Relaxed structures: Fm-3m Al(111) on P213 PtAl(100)

10 cells of Al(111) on 3 of PtAl(100), with [1-21] along [010]; the film is strained by +3.9% and −0.1% in the plane and −1.3% along its normal. The learned potential PET-MAD placed the film on the substrate, for up to three pairs of terminations. DFT then relaxed up to 6 Å on each side of the interface, with the rest of the substrate held and the rest of the film rigid, and the same atoms of each slab alone.

The interface (Al90Pt30), relaxed in r2SCAN+rVV10:
120
Lattice="4.8691 0 0 0 14.6074 0 0 0 38.4" pbc="T T F"
Al 4.382 1.974 7.244
Al 4.382 6.844 7.244
Al 4.382 11.713 7.244
Pt 1.983 2.855 7.293
Pt 1.983 7.724 7.293
Pt 1.983 12.593 7.293
Al 2.015 0.453 7.979
Al 2.015 5.322 7.979
Al 2.015 10.191 7.979
Pt 4.454 4.41 8.069
Pt 4.454 9.28 8.069
Pt 4.454 14.149 8.069
Al 2.918 2.905 9.604
Al 2.918 7.774 9.604
Al 2.918 12.643 9.604
Pt 0.466 1.947 9.665
Pt 0.466 6.816 9.665
Pt 0.466 11.685 9.665
Pt 2.888 0.461 10.516
Al 0.457 4.391 10.503
Pt 2.888 5.33 10.516
Al 0.457 9.261 10.503
Pt 2.888 10.2 10.516
Al 0.457 14.13 10.503
Al 4.411 1.976 12.031
Pt 1.972 2.897 12.027
Al 4.411 6.846 12.031
Pt 1.972 7.766 12.027
Al 4.411 11.715 12.031
Pt 1.972 12.635 12.027
Pt 4.396 4.393 12.941
Al 1.954 5.32 12.928
Pt 4.41 9.281 12.909
Al 1.967 10.207 12.909
Pt 4.4 14.158 12.929
Al 1.952 0.487 12.952
Pt 0.439 6.838 14.44
Al 2.889 7.774 14.431
Pt 0.465 11.749 14.437
Pt 0.418 2.013 14.541
Al 2.821 2.927 14.497
Al 2.893 12.669 14.455
Pt 2.881 5.327 15.347
Al 0.48 9.301 15.3
Pt 2.945 10.22 15.311
Pt 2.91 0.516 15.388
Al 0.464 4.369 15.432
Al 0.46 14.176 15.359
Al 4.354 6.966 16.863
Pt 1.938 7.898 16.867
Al 4.465 11.732 16.875
Pt 1.994 12.658 16.905
Al 4.295 2.071 17.062
Al 1.843 5.545 17.605
Al 1.881 0.467 17.663
Al 2.033 10.276 17.67
Pt 1.816 2.968 17.807
Pt 4.27 4.623 17.878
Pt 4.466 9.363 17.887
Pt 4.346 14.108 17.871
Al 0.878 7.664 19.492
Al 3.163 12.171 19.499
Al 0.832 1.788 19.838
Al 3.318 6.185 19.823
Al 3.298 3.247 19.866
Al 0.846 4.707 19.946
Al 0.696 10.596 19.93
Al 0.819 13.491 19.868
Al 3.289 0.423 19.989
Al 3.158 9.129 19.98
Al 0.057 3.292 22.15
Al 2.513 4.758 22.105
Al 0.049 6.265 22.073
Al 2.44 7.666 22.111
Al 0.024 9.12 22.134
Al 2.471 10.623 22.134
Al 4.862 12.051 22.098
Al 2.483 13.465 22.09
Al 0.066 0.327 22.157
Al 2.472 1.839 22.162
Al 1.661 0.364 24.421
Al 4.096 1.825 24.421
Al 1.661 3.285 24.421
Al 4.096 4.746 24.421
Al 1.661 6.207 24.421
Al 4.096 7.668 24.421
Al 1.661 9.128 24.421
Al 4.096 10.589 24.421
Al 1.661 12.05 24.421
Al 4.096 13.511 24.421
Al 3.284 0.364 26.688
Al 0.85 1.825 26.688
Al 3.284 3.285 26.688
Al 0.85 4.746 26.688
Al 3.284 6.207 26.688
Al 0.85 7.668 26.688
Al 3.284 9.128 26.688
Al 0.85 10.589 26.688
Al 3.284 12.05 26.688
Al 0.85 13.511 26.688
Al 0.067 0.36 28.95
Al 2.501 1.821 28.95
Al 0.067 3.282 28.95
Al 2.501 4.742 28.95
Al 0.067 6.203 28.95
Al 2.501 7.664 28.95
Al 0.067 9.125 28.95
Al 2.501 10.585 28.95
Al 0.067 12.046 28.95
Al 2.501 13.507 28.95
Al 1.704 0.355 31.242
Al 4.138 1.815 31.242
Al 1.704 3.276 31.242
Al 4.138 4.737 31.242
Al 1.704 6.198 31.242
Al 4.138 7.658 31.242
Al 1.704 9.119 31.242
Al 4.138 10.58 31.242
Al 1.704 12.041 31.242
Al 4.138 13.501 31.242

The strained slab of Fm-3m Al(111) alone (Al60), relaxed in r2SCAN+rVV10:
60
Lattice="4.8691 0 0 0 14.6074 0 0 0 25.6" pbc="T T F"
Al 3.277 0.416 7.06
Al 0.842 1.877 7.06
Al 3.277 3.338 7.06
Al 0.842 4.799 7.06
Al 3.277 6.26 7.06
Al 0.842 7.72 7.06
Al 3.277 9.181 7.06
Al 0.842 10.642 7.06
Al 3.277 12.103 7.06
Al 0.842 13.563 7.06
Al 0.038 0.416 9.357
Al 2.472 1.877 9.357
Al 0.038 3.338 9.357
Al 2.472 4.798 9.357
Al 0.038 6.259 9.357
Al 2.472 7.72 9.357
Al 0.038 9.181 9.357
Al 2.472 10.641 9.357
Al 0.038 12.102 9.357
Al 2.472 13.563 9.357
Al 1.673 0.416 11.666
Al 4.107 1.876 11.666
Al 1.673 3.337 11.666
Al 4.107 4.798 11.666
Al 1.673 6.259 11.666
Al 4.107 7.719 11.666
Al 1.673 9.18 11.666
Al 4.107 10.641 11.666
Al 1.673 12.102 11.666
Al 4.107 13.562 11.666
Al 3.296 0.416 13.934
Al 0.861 1.876 13.934
Al 3.296 3.337 13.934
Al 0.861 4.798 13.934
Al 3.296 6.259 13.934
Al 0.861 7.719 13.934
Al 3.296 9.18 13.934
Al 0.861 10.641 13.934
Al 3.296 12.102 13.934
Al 0.861 13.562 13.934
Al 0.078 0.412 16.195
Al 2.513 1.873 16.195
Al 0.078 3.333 16.195
Al 2.513 4.794 16.195
Al 0.078 6.255 16.195
Al 2.513 7.716 16.195
Al 0.078 9.176 16.195
Al 2.513 10.637 16.195
Al 0.078 12.098 16.195
Al 2.513 13.559 16.195
Al 1.715 0.406 18.488
Al 4.149 1.867 18.488
Al 1.715 3.328 18.488
Al 4.149 4.789 18.488
Al 1.715 6.249 18.488
Al 4.149 7.71 18.488
Al 1.715 9.171 18.488
Al 4.149 10.632 18.488
Al 1.715 12.092 18.488
Al 4.149 13.553 18.488
